Relaxed point defects in Mg2SiGeP4 (I-4)

Each is one defect in a periodic cell, named by the atoms that it adds and removes. Nearby atoms may have rearranged, and its site needn't be the most stable one. Unless it was free, the lattice is the bulk crystal's, which may come from another functional.

One P vacancy (Ge6Mg12P23Si6, charge +3), relaxed in r2SCAN+rVV10:
47
Lattice="-8.6083 2.8694 -5.1736 -2.8694 8.6083 5.1736 2.8694 8.6083 -5.1736" pbc="T T T"
Mg -5.744 8.521 -7.823
Mg -5.95 14.571 -7.577
Ge -2.637 11.067 -7.386
P -7.08 12.656 -6.498
P -7.261 6.952 -6.399
P -4.41 10.148 -6.391
Si -5.505 6.106 -5.521
Si -5.755 17.192 -5.17
Mg -2.819 8.53 -5.062
Si -5.726 11.501 -5.138
Si 0.044 11.49 -5.114
Mg -2.866 14.368 -5.127
P -6.949 15.763 -3.951
P 1.176 7.052 -3.854
P -6.986 10.111 -3.939
P -1.188 10.084 -3.902
P -4.455 12.852 -3.911
P -4.563 7.08 -3.831
Mg -2.836 5.666 -2.599
Ge -0.018 8.583 -2.589
Ge -5.772 8.68 -2.601
Mg -8.642 11.495 -2.638
Mg -2.821 11.479 -2.562
Ge -5.672 14.343 -2.635
P -1.539 7.403 -1.3
P -4.295 9.871 -1.279
P -7.228 13.145 -1.332
P -1.431 13.137 -1.255
P -4.267 15.57 -1.255
P -1.43 1.674 -1.216
P -4.27 4.079 -1.198
P -7.169 7.409 -1.246
P -9.971 9.881 -1.232
Mg 0.019 11.434 -0.058
Mg -0.218 17.022 -0.106
Mg -0.042 5.851 -0.026
Si -2.916 8.626 -0.03
Mg -5.74 11.527 -0.032
Si -2.881 14.306 -0.021
P -1.646 4.37 1.238
P -7.395 10.047 1.226
P -1.632 9.993 1.193
P -4.106 12.915 1.236
P -4.119 7.253 1.269
Ge -2.873 11.421 2.501
Ge -2.884 5.808 2.6
Mg -5.732 8.637 2.618

One P vacancy (Ge6Mg12P23Si6, charge -3), relaxed in r2SCAN+rVV10:
47
Lattice="-8.6083 2.8694 -5.1736 -2.8694 8.6083 5.1736 2.8694 8.6083 -5.1736" pbc="T T T"
Mg -5.699 8.69 -7.868
Ge -3.254 11.651 -7.71
P -7.174 7.125 -6.616
P -6.967 12.663 -6.544
P -4.352 10.116 -6.272
Mg -2.798 14.275 -5.158
Si -6.092 5.776 -5.134
Mg -2.851 8.533 -5.062
Si -5.766 11.392 -5.129
Si -5.715 17.222 -5.145
Mg -8.383 3.093 -4.907
P 1.278 7.179 -4.082
P -6.98 15.786 -3.956
P -4.619 7.091 -3.915
P -1.139 10.06 -3.916
P -4.545 12.852 -3.911
P -7.068 10.078 -3.842
Mg -8.133 5.431 -2.861
Mg -2.972 5.688 -2.571
Ge -5.77 8.582 -2.57
Ge 0.079 8.554 -2.623
Mg -2.849 11.458 -2.639
Ge -5.808 14.318 -2.554
Mg -8.669 11.536 -2.544
P -1.511 7.386 -1.294
P -4.314 9.877 -1.258
P -1.456 13.135 -1.314
P -4.274 15.583 -1.287
P -1.327 1.596 -1.248
P -4.22 3.968 -1.21
P -7.19 7.321 -1.226
P -7.375 13.202 -1.159
P -10.019 9.931 -1.102
Mg 0.088 11.446 -0.167
Si -2.869 14.348 -0.055
Si -2.711 2.849 0.027
Mg -0.052 5.719 -0.014
Si -2.902 8.628 -0.027
Mg -5.897 11.483 0.022
P -1.614 10.048 1.161
P -4.167 12.975 1.18
P -4.103 7.25 1.28
P -1.44 4.138 1.399
P -7.528 10.079 1.374
Ge -2.893 11.525 2.497
Ge -2.776 5.79 2.6
Mg -5.752 8.684 2.599

One P vacancy (Ge6Mg12P23Si6, charge +1), loosely relaxed in r2SCAN+rVV10:
47
Lattice="-8.6083 2.8694 -5.1736 -2.8694 8.6083 5.1736 2.8694 8.6083 -5.1736" pbc="T T T"
Mg -5.641 11.422 -10.122
Mg -5.699 8.584 -7.721
P -7.09 12.671 -6.499
P -7.224 6.954 -6.395
P -4.327 10.218 -6.398
Si -5.538 6.021 -5.417
Mg -2.821 8.603 -5.185
Si -5.729 11.445 -5.192
Mg -8.567 14.323 -5.226
Si -5.712 17.194 -5.163
P -4.506 7.135 -3.861
P 1.223 7.07 -3.86
P -6.993 10.099 -3.916
P -1.209 10.075 -3.93
P -4.493 12.846 -3.937
P -6.962 15.783 -3.923
Ge -5.999 2.97 -2.755
Mg -2.857 5.676 -2.551
Mg -8.673 5.798 -2.595
Ge -0.009 8.59 -2.609
Ge -5.761 8.657 -2.586
Mg -8.638 11.469 -2.588
Mg -2.857 11.465 -2.601
Ge -5.688 14.336 -2.628
Mg -2.873 17.258 -2.507
P -4.339 4.044 -1.344
P -7.185 7.354 -1.286
P -1.51 7.405 -1.282
P -7.217 13.119 -1.282
P -1.452 13.106 -1.266
P -9.987 9.85 -1.203
P -4.291 9.868 -1.249
P -4.254 15.533 -1.234
P -1.365 1.611 -1.122
Si -2.898 2.881 -0.037
Mg -5.692 5.714 -0.006
Mg -0.05 5.811 0.01
Si -2.9 8.618 -0.006
Si -2.856 14.293 0.007
Mg -5.793 11.453 0.059
P -1.678 4.304 1.226
P -1.612 9.993 1.22
P -4.131 7.25 1.279
P -7.438 10.009 1.314
P -4.101 12.908 1.275
Ge -2.888 5.79 2.609
Ge -2.873 11.401 2.556

One P vacancy (Ge6Mg12P23Si6, charge -1), loosely relaxed in r2SCAN+rVV10:
47
Lattice="-8.6083 2.8694 -5.1736 -2.8694 8.6083 5.1736 2.8694 8.6083 -5.1736" pbc="T T T"
Mg -5.693 8.677 -7.818
Ge -3.162 11.458 -7.827
P -7.173 7.115 -6.578
P -6.987 12.7 -6.556
P -4.32 10.117 -6.267
Mg -8.529 14.316 -5.262
Si -5.741 11.413 -5.157
Mg -2.839 14.284 -5.154
Si -5.682 17.159 -5.15
Si -6.104 5.75 -5.133
Mg -2.87 8.491 -5.055
Mg -8.246 3.068 -4.932
P 1.304 7.221 -4.007
P -4.646 7.056 -3.914
P -7.035 10.084 -3.89
P -1.214 10.08 -3.916
P -4.553 12.851 -3.872
P -6.969 15.789 -3.921
Mg -8.35 5.652 -2.859
Mg -2.958 5.703 -2.6
Ge -5.752 8.6 -2.592
Ge 0.048 8.614 -2.632
Mg -8.622 11.512 -2.568
Mg -2.876 11.469 -2.585
Ge -5.811 14.315 -2.522
Mg -2.81 17.242 -2.503
P -4.326 4.005 -1.321
P -7.192 7.31 -1.296
P -1.505 7.415 -1.331
P -1.439 13.125 -1.28
P -4.26 15.56 -1.253
P -1.329 1.648 -1.152
P -9.95 9.857 -1.171
P -4.315 9.862 -1.236
P -7.376 13.175 -1.149
Mg -0.047 5.775 -0.06
Si -2.867 2.877 -0.016
Si -2.875 8.635 -0.019
Mg -5.862 11.492 0.02
Si -2.829 14.36 -0.013
P -1.623 10.036 1.223
P -4.126 12.976 1.205
P -1.601 4.25 1.265
P -4.076 7.216 1.26
P -7.403 9.964 1.339
Ge -2.881 11.538 2.546
Ge -2.815 5.775 2.612

One P vacancy (Ge6Mg12P23Si6, charge +2, atomic moments summing to 0.4 μB), relaxed in r2SCAN+rVV10:
47
Lattice="-8.6083 2.8694 -5.1736 -2.8694 8.6083 5.1736 2.8694 8.6083 -5.1736" pbc="T T T"
Mg -5.714 8.568 -7.768
Ge -2.896 11.375 -7.676
Mg -5.876 14.492 -7.654
P -7.087 12.659 -6.492
P -7.243 6.965 -6.411
P -4.357 10.165 -6.364
Si -5.522 6.069 -5.48
Si -5.726 11.465 -5.166
Si -5.722 17.198 -5.165
Mg -2.81 8.566 -5.117
Si 0.013 11.484 -5.145
Mg -2.833 14.343 -5.143
P -6.989 10.105 -3.92
P -1.201 10.079 -3.905
P -4.483 12.853 -3.926
P -6.958 15.786 -3.941
P 1.183 7.049 -3.849
P -4.536 7.1 -3.848
Mg -2.849 5.669 -2.569
Ge -0.017 8.587 -2.592
Ge -5.762 8.664 -2.594
Mg -8.641 11.487 -2.616
Mg -2.843 11.477 -2.585
Ge -5.687 14.348 -2.637
Mg -2.865 17.252 -2.525
P -7.165 7.379 -1.256
P -1.523 7.4 -1.287
P -4.287 9.866 -1.27
P -7.222 13.134 -1.311
P -1.446 13.124 -1.262
P -1.402 1.653 -1.176
P -4.284 4.063 -1.245
P -9.972 9.857 -1.228
P -4.264 15.554 -1.249
Mg 0.031 11.452 -0.06
Mg -0.043 5.83 -0.001
Si -2.908 8.62 -0.017
Mg -5.769 11.483 0
Si -2.88 14.295 -0.01
Mg -0.125 17.049 -0.008
P -1.651 4.334 1.242
P -1.621 9.997 1.2
P -4.122 7.255 1.283
P -7.392 10.015 1.271
P -4.112 12.906 1.252
Ge -2.871 11.413 2.522
Ge -2.885 5.795 2.601

One P vacancy (Ge6Mg12P23Si6, charge -2, atomic moments summing to 0.3 μB), loosely relaxed in r2SCAN+rVV10:
47
Lattice="-8.6083 2.8694 -5.1736 -2.8694 8.6083 5.1736 2.8694 8.6083 -5.1736" pbc="T T T"
Mg -5.696 8.688 -7.845
Ge -3.193 11.598 -7.758
P -7.167 7.126 -6.59
P -6.983 12.681 -6.534
P -4.331 10.127 -6.284
Mg -8.527 14.32 -5.305
Si -5.699 17.185 -5.157
Si -6.081 5.777 -5.12
Mg -2.855 8.524 -5.073
Si -5.758 11.394 -5.144
Mg -2.823 14.284 -5.143
Mg -8.387 3.055 -4.951
P 1.272 7.184 -4.041
P -4.615 7.093 -3.911
P -7.048 10.077 -3.856
P -1.174 10.069 -3.911
P -4.557 12.845 -3.889
P -6.979 15.792 -3.944
Mg -8.191 5.463 -2.893
Mg -2.965 5.696 -2.581
Ge -5.755 8.59 -2.569
Ge 0.065 8.585 -2.621
Mg -8.642 11.526 -2.552
Mg -2.869 11.456 -2.615
Ge -5.818 14.318 -2.546
P -7.197 7.299 -1.277
P -1.501 7.395 -1.309
P -1.459 13.126 -1.301
P -4.273 15.571 -1.282
P -1.343 1.641 -1.221
P -4.258 3.997 -1.236
P -4.308 9.864 -1.233
P -7.373 13.196 -1.153
P -9.989 9.884 -1.146
Si -2.782 2.874 0.026
Mg -0.047 5.745 -0.024
Si -2.871 8.632 -0.017
Mg -5.881 11.489 0.014
Si -2.864 14.352 -0.038
P -1.612 10.05 1.199
P -4.154 12.972 1.187
P -4.075 7.226 1.269
P -7.481 10.035 1.341
P -1.509 4.195 1.36
Ge -2.879 11.546 2.519
Ge -2.797 5.768 2.61
Mg -5.726 8.667 2.621

One Mg vacancy (Ge6Mg11P24Si6, charge -2), loosely relaxed in r2SCAN+rVV10:
47
Lattice="-8.6083 2.8694 -5.1736 -2.8694 8.6083 5.1736 2.8694 8.6083 -5.1736" pbc="T T T"
Mg -5.761 8.696 -7.924
P -7.091 7.015 -6.486
P -4.364 10.268 -6.478
P -7.153 12.709 -6.472
Si -5.752 5.747 -5.172
Mg -8.6 8.603 -5.182
Mg -2.872 8.634 -5.232
Si -5.769 11.479 -5.199
P -7.014 4.217 -4.152
P 1.275 7.259 -4.105
P -4.494 7.163 -3.936
P -7.006 10.113 -3.88
P -1.251 10.102 -3.935
P -4.507 12.856 -3.931
P -6.952 15.788 -3.928
Mg -8.582 5.631 -2.759
Ge -5.768 2.903 -2.683
Ge 0.012 8.576 -2.669
Mg -2.874 5.751 -2.592
Ge -5.746 8.604 -2.601
Mg -2.877 11.471 -2.58
Ge -5.733 14.325 -2.591
Ge 0.048 14.371 -2.509
Mg -8.703 11.447 -2.444
Mg -2.762 17.247 -2.43
P -4.291 4.106 -1.292
P -7.221 7.327 -1.323
P -1.468 7.392 -1.265
P -1.492 13.116 -1.25
P -4.264 15.548 -1.251
P -4.277 9.827 -1.239
P -7.203 13.124 -1.243
P -1.347 1.612 -1.052
P -10.101 9.876 -1.043
Si -2.866 2.881 -0.04
Mg -5.727 5.749 0.007
Si -8.598 8.582 -0.032
Si -2.865 8.603 0.026
Mg -5.761 11.459 0.042
Mg -0.01 11.461 -0.003
Si -2.863 14.354 0.048
P -1.657 4.286 1.262
P -4.092 7.208 1.298
P -7.343 9.93 1.314
P -1.641 10.004 1.295
P -4.106 12.931 1.285
Ge -2.902 11.459 2.657

One Mg vacancy (Ge6Mg11P24Si6, charge -1, atomic moments summing to 0.5 μB), loosely relaxed in r2SCAN+rVV10:
47
Lattice="-8.6083 2.8694 -5.1736 -2.8694 8.6083 5.1736 2.8694 8.6083 -5.1736" pbc="T T T"
Mg -5.744 8.689 -7.915
P -7.088 7.024 -6.482
P -4.368 10.258 -6.47
P -7.157 12.713 -6.466
Si -5.738 5.756 -5.191
Mg -8.599 8.613 -5.184
Mg -2.881 8.621 -5.223
Si -5.771 11.481 -5.2
Si -5.725 17.183 -5.18
P -7.027 4.26 -4.128
P 1.267 7.242 -4.088
P -4.509 7.154 -3.916
P -7.001 10.11 -3.888
P -1.26 10.1 -3.939
P -4.508 12.857 -3.938
P -6.951 15.783 -3.921
Ge -5.78 2.874 -2.679
Mg -8.604 5.654 -2.717
Ge 0.01 8.598 -2.666
Mg -2.866 5.754 -2.597
Ge -5.751 8.615 -2.595
Mg -2.885 11.471 -2.585
Ge -5.732 14.316 -2.593
Mg -8.677 11.458 -2.472
Ge 0.033 14.379 -2.499
Mg -2.781 17.201 -2.451
P -4.287 4.1 -1.317
P -7.228 7.341 -1.316
P -1.461 7.393 -1.278
P -1.487 13.106 -1.251
P -4.275 9.828 -1.24
P -7.197 13.116 -1.242
P -4.274 15.537 -1.242
P -1.383 1.623 -1.083
P -10.067 9.884 -1.064
Si -2.887 2.9 -0.013
Mg -5.73 5.742 -0.002
Si -2.858 8.606 0.015
Mg -5.751 11.459 0.04
Mg -0.008 11.462 0.002
Si -2.863 14.337 0.035
P -1.653 4.296 1.266
P -4.083 7.203 1.281
P -7.341 9.938 1.313
P -1.633 9.998 1.291
P -4.099 12.924 1.297
Ge -2.865 11.46 2.653

One Si vacancy (Ge6Mg12P24Si5, charge -4), relaxed in r2SCAN+rVV10:
47
Lattice="-8.6083 2.8694 -5.1736 -2.8694 8.6083 5.1736 2.8694 8.6083 -5.1736" pbc="T T T"
Mg -5.712 11.449 -10.29
Ge -2.836 11.336 -7.737
Mg -5.663 8.782 -7.604
Mg -5.814 14.152 -7.574
P -7.133 6.98 -6.449
P -4.351 10.459 -6.334
P -7.182 12.585 -6.222
Si -5.759 5.694 -5.194
Mg -3.006 8.71 -5.232
Si -0.023 11.481 -5.161
Mg -8.573 14.356 -5.219
Si -5.72 17.188 -5.177
Mg -8.57 8.625 -5.086
Mg -2.922 14.226 -5.044
P -6.813 10.029 -4.078
P -1.303 10.103 -3.956
P -4.683 12.854 -3.985
P -6.934 4.303 -3.871
P -4.548 7.099 -3.924
P -6.989 15.889 -3.856
P 1.196 7.182 -3.826
Mg -8.44 11.412 -2.813
Mg -3.001 11.567 -2.712
Mg -2.87 5.736 -2.631
Ge -5.9 8.556 -2.644
Ge -5.619 14.382 -2.623
Mg -2.874 17.205 -2.596
Ge -0.015 8.78 -2.499
P -4.271 9.766 -1.352
P -4.233 4.105 -1.283
P -1.48 7.359 -1.284
P -9.939 9.882 -1.287
P -1.494 13.135 -1.259
P -7.22 13.155 -1.347
P -1.47 1.623 -1.238
P -7.224 7.261 -1.183
P -4.281 15.674 -1.152
Mg -5.705 11.493 -0.173
Si -2.884 8.593 -0.048
Si -2.845 14.415 0.014
P -7.274 10.011 1.143
P -1.651 9.997 1.236
P -4.082 12.937 1.213
P -1.61 4.218 1.303
P -4.082 7.185 1.256
Ge -2.834 5.735 2.61
Ge -2.862 11.459 2.583

One Si vacancy (Ge6Mg12P24Si5, charge -3, atomic moments summing to 0.5 μB), loosely relaxed in r2SCAN+rVV10:
47
Lattice="-8.6083 2.8694 -5.1736 -2.8694 8.6083 5.1736 2.8694 8.6083 -5.1736" pbc="T T T"
Mg -5.709 11.463 -10.3
Ge -2.834 11.356 -7.744
Mg -5.671 8.737 -7.623
Mg -5.716 14.21 -7.639
P -7.142 6.975 -6.449
P -4.406 10.48 -6.361
P -7.099 12.629 -6.283
Si -5.746 5.709 -5.205
Mg -3.01 8.729 -5.2
Si -0.015 11.465 -5.157
Mg -8.589 8.593 -5.071
Mg -2.917 14.245 -5.055
Mg -8.583 14.354 -5.145
P -6.88 10.044 -4.072
P -4.713 12.885 -4.022
P -6.91 4.304 -3.893
P -4.551 7.119 -3.922
P 1.226 7.145 -3.861
P -1.275 10.104 -3.899
P -6.976 15.884 -3.863
Ge -5.885 8.596 -2.659
Mg -8.474 11.398 -2.746
Mg -3.028 11.576 -2.726
Mg -2.879 5.738 -2.624
Ge 0.024 14.335 -2.563
Ge -5.628 14.389 -2.614
Mg -2.87 17.2 -2.6
Ge 0.023 8.672 -2.52
P -4.268 9.782 -1.353
P -4.236 4.099 -1.266
P -1.474 7.347 -1.265
P -9.967 9.868 -1.271
P -1.506 13.117 -1.268
P -7.212 13.155 -1.337
P -1.468 1.62 -1.244
P -7.192 7.301 -1.196
P -4.288 15.68 -1.152
Mg -5.714 11.487 -0.148
Si -8.591 8.583 -0.013
Si -2.883 8.598 -0.047
Si -2.866 14.394 0.007
P -7.293 10.003 1.16
P -4.096 12.935 1.221
P -1.623 4.199 1.322
P -4.08 7.183 1.25
P -1.647 9.98 1.251
Ge -2.866 11.46 2.578

One Ge vacancy (Ge5Mg12P24Si6, charge -4), relaxed in r2SCAN+rVV10:
47
Lattice="-8.6083 2.8694 -5.1736 -2.8694 8.6083 5.1736 2.8694 8.6083 -5.1736" pbc="T T T"
Mg -5.748 11.474 -10.319
Mg -5.613 8.448 -7.827
Ge -2.875 11.45 -7.754
Mg -5.795 14.363 -7.596
P -4.294 10.127 -6.468
P -7.179 6.955 -6.412
P -7.115 12.625 -6.314
Mg -2.772 8.409 -5.31
Si -5.797 5.598 -5.203
Si -0.02 11.466 -5.172
Si -5.85 17.288 -5.163
Si -5.57 11.413 -5.113
Mg -8.443 14.44 -5.056
Mg -3.069 14.286 -4.983
P -4.559 7.083 -3.967
P -6.943 10.035 -3.933
P -1.221 10.019 -3.928
P -6.749 15.809 -3.88
P -7.071 4.354 -3.789
P 1.316 7.084 -3.815
P -4.656 12.824 -3.756
Mg -2.881 11.506 -2.671
Mg -2.904 5.708 -2.644
Ge -5.732 8.561 -2.591
Ge 0.059 8.592 -2.567
Mg -8.511 11.606 -2.615
Ge -0.02 14.38 -2.553
Mg -2.968 17.18 -2.564
P -9.981 9.965 -1.37
P -7.249 13.332 -1.395
P -4.235 15.415 -1.397
P -1.498 1.631 -1.278
P -1.499 7.365 -1.282
P -4.272 9.859 -1.273
P -4.307 4.133 -1.204
P -7.234 7.44 -1.2
P -1.433 13.091 -1.223
Mg -5.815 11.678 -0.213
Si -2.836 14.467 -0.058
Mg -0.02 5.731 0.011
Si -2.892 8.623 -0.021
P -4.119 7.211 1.238
P -1.647 10.048 1.206
P -7.346 10.094 1.18
P -4.075 12.982 1.189
P -1.661 4.259 1.298
Ge -2.899 11.5 2.558

One Ge vacancy (Ge5Mg12P24Si6, charge -3, atomic moments summing to 0.5 μB), relaxed in r2SCAN+rVV10:
47
Lattice="-8.6083 2.8694 -5.1736 -2.8694 8.6083 5.1736 2.8694 8.6083 -5.1736" pbc="T T T"
Mg -5.749 11.469 -10.297
Mg -5.625 8.45 -7.744
Ge -2.873 11.441 -7.745
Mg -5.78 14.36 -7.638
P -7.179 6.945 -6.391
P -4.285 10.143 -6.421
P -7.132 12.642 -6.373
Mg -2.758 8.418 -5.27
Si -5.784 5.599 -5.195
Si -5.628 11.453 -5.154
Si -0.014 11.462 -5.17
Mg -8.528 14.346 -5.105
Mg -2.983 14.308 -5.071
P -4.559 7.095 -3.966
P -6.826 15.762 -3.953
P -1.241 10.049 -3.91
P -6.953 10.072 -3.931
P -4.665 12.934 -3.859
P -7.047 4.339 -3.796
P 1.313 7.075 -3.808
Mg -2.897 5.717 -2.652
Mg -2.925 11.559 -2.656
Ge -5.714 8.598 -2.615
Ge 0.032 8.587 -2.582
Ge -0.012 14.361 -2.56
Mg -8.529 11.579 -2.547
Mg -2.932 17.173 -2.533
P -7.238 13.337 -1.395
P -4.24 15.428 -1.389
P -1.483 1.628 -1.26
P -1.504 7.369 -1.284
P -9.991 9.903 -1.301
P -4.276 9.882 -1.269
P -4.28 4.116 -1.231
P -7.193 7.422 -1.248
P -1.447 13.105 -1.219
Mg -5.825 11.672 -0.179
Mg -0.016 5.747 0.007
Si -8.628 8.64 -0.007
Si -2.894 8.625 -0.024
Si -2.851 14.468 -0.043
P -4.109 7.214 1.246
P -7.333 10.063 1.211
P -4.075 12.973 1.196
P -1.652 4.261 1.285
P -1.66 10.009 1.253
Ge -2.898 11.499 2.572

One interstitial P atom (Ge6Mg12P25Si6, charge +1), relaxed in r2SCAN+rVV10:
49
Lattice="-8.6083 2.8694 -5.1736 -2.8694 8.6083 5.1736 2.8694 8.6083 -5.1736" pbc="T T T"
Mg -5.688 8.626 -7.966
Mg -5.89 14.435 -7.355
Ge -2.883 11.166 -7.347
P -7.256 7.101 -6.7
P -7.184 12.534 -6.342
P -4.382 9.883 -6.17
Si -5.585 6.035 -5.821
Si -5.739 11.345 -5.131
Mg -8.494 2.968 -5.016
Mg -2.683 8.41 -5.002
Si 0.122 11.432 -5.047
P -4.396 12.793 -4.071
P -6.889 15.825 -4.095
P -5.302 4.823 -4.03
P -4.67 7.071 -3.98
P 1.226 7.163 -3.998
P -7.052 10.05 -3.895
P -1.163 10.046 -3.833
P -7.118 4.16 -3.152
Ge -5.552 14.387 -2.879
Mg -8.689 11.531 -2.719
Mg -2.936 5.556 -2.643
Ge -0.015 8.498 -2.565
Ge -5.825 8.638 -2.578
Mg -2.831 11.477 -2.583
P -7.118 13.244 -1.7
P -4.208 15.568 -1.369
P -1.591 7.293 -1.337
P -4.334 9.87 -1.3
P -1.406 13.133 -1.289
P -1.356 1.643 -1.191
P -7.154 7.432 -1.16
P -9.968 9.957 -1.225
P -4.186 3.95 -1.12
Mg -5.65 5.699 -0.054
Si -2.942 8.589 -0.083
Mg -5.93 11.6 -0.1
Si -2.839 14.343 -0.087
Mg -0.055 5.732 -0.026
Si -8.551 8.726 -0.008
Mg -0.006 11.439 -0.017
P -1.718 10.014 1.141
P -4.155 12.95 1.097
P -4.099 7.205 1.241
P -7.379 10.071 1.337
P -1.547 4.265 1.376
Ge -2.97 11.466 2.44
Ge -2.819 5.809 2.6
Mg -5.656 8.667 2.593

One interstitial P atom (Ge6Mg12P25Si6, charge +3), loosely relaxed in r2SCAN+rVV10:
49
Lattice="-8.6083 2.8694 -5.1736 -2.8694 8.6083 5.1736 2.8694 8.6083 -5.1736" pbc="T T T"
Mg -5.626 8.637 -7.983
Ge -2.955 11.531 -7.723
Mg -6.168 14.812 -6.733
P -7.036 7.085 -6.595
P -4.367 10.234 -6.483
P -7.235 12.627 -6.303
Si -5.696 5.841 -5.345
Mg -2.866 8.582 -5.252
Mg -8.488 8.619 -5.232
Si -5.711 11.431 -5.157
Si -0.176 11.498 -5.2
Mg -8.698 14.277 -4.993
Mg -2.781 14.322 -5
P -7.001 4.293 -4.243
P -9.154 4.759 -4.074
P -6.802 15.765 -4.061
P -4.472 7.094 -3.971
P 1.244 7.145 -3.996
P -6.891 10.023 -3.902
P -1.264 10.046 -3.926
P -4.46 12.802 -3.898
Mg -2.821 5.739 -2.662
Mg -8.499 11.465 -2.655
Ge -5.611 8.587 -2.621
Ge 0.006 8.579 -2.616
Ge -5.665 14.307 -2.626
Mg -2.84 11.432 -2.527
Ge 0.147 14.231 -2.462
P -4.297 4.192 -1.304
P -1.433 7.324 -1.275
P -9.742 9.72 -1.31
P -7.185 13.131 -1.326
P -4.22 15.566 -1.31
P -6.967 7.415 -1.156
P -4.214 9.783 -1.203
P -1.402 13.055 -1.205
P -1.288 1.836 -1.082
Mg -5.713 11.491 -0.073
Si -2.808 8.541 0.007
Si -2.848 14.339 -0.042
Si -8.362 8.654 0.083
P -1.522 4.135 1.157
P -4.081 12.937 1.188
P -3.917 7.121 1.388
P -1.663 9.921 1.351
P -7.298 10.138 1.375
Ge -2.773 11.571 2.504
Mg -5.64 8.588 2.632
Mg -2.895 8.268 4.785

One interstitial P atom (Ge6Mg12P25Si6, charge -1), relaxed in r2SCAN+rVV10:
49
Lattice="-8.6083 2.8694 -5.1736 -2.8694 8.6083 5.1736 2.8694 8.6083 -5.1736" pbc="T T T"
Mg -5.748 11.508 -10.291
Mg -5.72 8.495 -7.675
Ge -2.889 11.42 -7.671
Mg -5.804 14.428 -7.605
P -4.305 10.111 -6.362
P -7.16 12.657 -6.446
P -7.141 6.965 -6.26
P -3.913 5.538 -5.265
Si 0.009 11.402 -5.181
Si -5.687 11.466 -5.243
Mg -8.556 14.324 -5.161
Mg -3.018 8.187 -5.148
Si -5.865 17.284 -5.106
Si -5.943 5.952 -4.662
P -4.221 12.912 -4.336
P -1.262 9.934 -4.018
P 1.321 7.082 -3.888
P -6.993 10.186 -3.948
P -6.927 15.769 -3.866
P -7.096 4.327 -3.676
P -4.747 7.327 -3.343
Ge -5.385 14.269 -2.885
Mg -2.886 5.699 -2.752
Mg -2.853 11.465 -2.726
Ge 0.006 8.551 -2.63
Mg -8.631 11.487 -2.574
Ge -5.871 8.976 -2.335
P -6.676 12.779 -1.726
P -4.097 15.544 -1.364
P -1.439 1.607 -1.284
P -4.15 4.02 -1.348
P -1.508 7.365 -1.314
P -10.075 9.879 -1.267
P -1.416 13.055 -1.316
P -7.306 7.575 -1.186
P -4.222 10.045 -1.087
Mg -5.543 5.912 -0.464
Mg -0.044 5.774 0.004
Si -2.826 8.644 -0.024
Si -2.751 14.319 -0.04
Mg -5.663 11.627 0.247
P -4.09 7.221 1.161
P -7.439 10.084 1.228
P -1.646 4.235 1.255
P -1.585 10.017 1.282
P -3.903 13.002 1.369
Ge -2.892 5.742 2.529
Mg -5.717 8.65 2.463
Ge -2.767 11.467 2.665

One interstitial P atom (Ge6Mg12P25Si6, charge -3), loosely relaxed in r2SCAN+rVV10:
49
Lattice="-8.6083 2.8694 -5.1736 -2.8694 8.6083 5.1736 2.8694 8.6083 -5.1736" pbc="T T T"
Mg -5.836 8.604 -7.847
Mg -5.786 14.325 -7.776
Ge -2.977 11.504 -7.723
P -7.046 6.806 -6.545
P -4.376 10.183 -6.409
P -7.091 12.673 -6.395
Si -5.66 5.733 -5.178
Mg -2.802 8.662 -5.066
Si -5.733 11.421 -5.125
Mg -2.946 14.376 -5.026
Si -0.404 11.468 -4.883
P 1.284 7.324 -3.991
P -6.97 9.912 -3.981
P -7.024 15.834 -3.988
P -6.989 4.402 -3.907
P -4.366 6.998 -3.847
P -4.534 12.821 -3.786
P -1.544 10.214 -3.413
Mg -8.544 11.486 -2.753
Mg -2.625 5.29 -2.723
Ge -5.713 8.469 -2.614
Ge -0.015 8.631 -2.571
Ge -5.778 14.406 -2.576
P -1.645 2.746 -2.512
Mg -3.135 11.724 -1.904
P -4.26 15.901 -1.55
P -1.452 7.203 -1.411
P -1.392 13.425 -1.352
P -9.94 9.909 -1.331
P -7.184 13.066 -1.27
P -4.428 4.147 -1.173
P -7.254 7.33 -1.246
P -4.399 9.695 -1.15
P -2.13 1.393 -0.821
Si -2.84 14.736 -0.263
Mg 0.007 5.524 -0.169
Si -2.779 8.505 -0.151
Mg -0.009 11.617 -0.228
Si -8.658 8.629 -0.051
Mg -5.679 11.502 0.152
P -3.848 13.083 0.65
P -1.452 9.951 0.878
P -7.543 10.134 1.14
P -1.688 4.215 1.217
P -4.019 7.279 1.216
Mg -5.691 8.899 2.226
Ge -2.746 5.838 2.472
Ge -2.373 10.573 2.957
Mg -2.823 8.787 4.993

One interstitial P atom (Ge6Mg12P25Si6, charge +2, atomic moments summing to 0.5 μB), loosely relaxed in r2SCAN+rVV10:
49
Lattice="-8.6083 2.8694 -5.1736 -2.8694 8.6083 5.1736 2.8694 8.6083 -5.1736" pbc="T T T"
Mg -5.625 8.606 -7.854
Ge -2.854 11.454 -7.763
Mg -6.142 14.705 -7.238
P -7.06 7.053 -6.499
P -4.342 10.27 -6.469
P -7.216 12.666 -6.27
Si -5.62 5.812 -5.359
Mg -8.553 8.626 -5.177
Mg -2.871 8.612 -5.199
Si -5.693 11.474 -5.148
Si -0.09 11.528 -5.103
Mg -8.647 14.357 -5.044
P -6.738 4.052 -4.419
P -8.818 4.569 -4.163
P -6.841 15.804 -4.002
P -4.467 7.088 -3.946
P -6.897 10.051 -3.919
P -1.229 10.054 -3.895
P -4.406 12.847 -3.929
P 1.156 7.032 -3.834
Mg -8.526 11.498 -2.666
Ge -5.612 14.355 -2.658
Mg -2.808 5.74 -2.626
Ge -5.664 8.581 -2.636
Ge -0.001 8.599 -2.538
Mg -2.818 11.474 -2.53
Ge 0.005 14.377 -2.549
Mg -2.799 17.257 -2.42
P -7.121 13.152 -1.39
P -4.238 4.126 -1.303
P -9.812 9.772 -1.334
P -4.235 9.807 -1.277
P -7.058 7.366 -1.238
P -1.474 7.359 -1.23
P -1.427 13.131 -1.198
P -4.234 15.575 -1.235
P -1.212 1.807 -0.98
Mg -0.154 16.688 -0.231
Mg -5.735 11.458 -0.096
Si -8.433 8.61 0.022
Si -2.865 8.604 0.01
Si -2.906 14.296 0.024
Mg -5.633 5.743 0.073
P -1.692 4.354 1.244
P -4.132 12.87 1.234
P -7.259 10.03 1.327
P -1.64 9.981 1.289
P -4.082 7.287 1.371
Ge -2.765 11.538 2.543
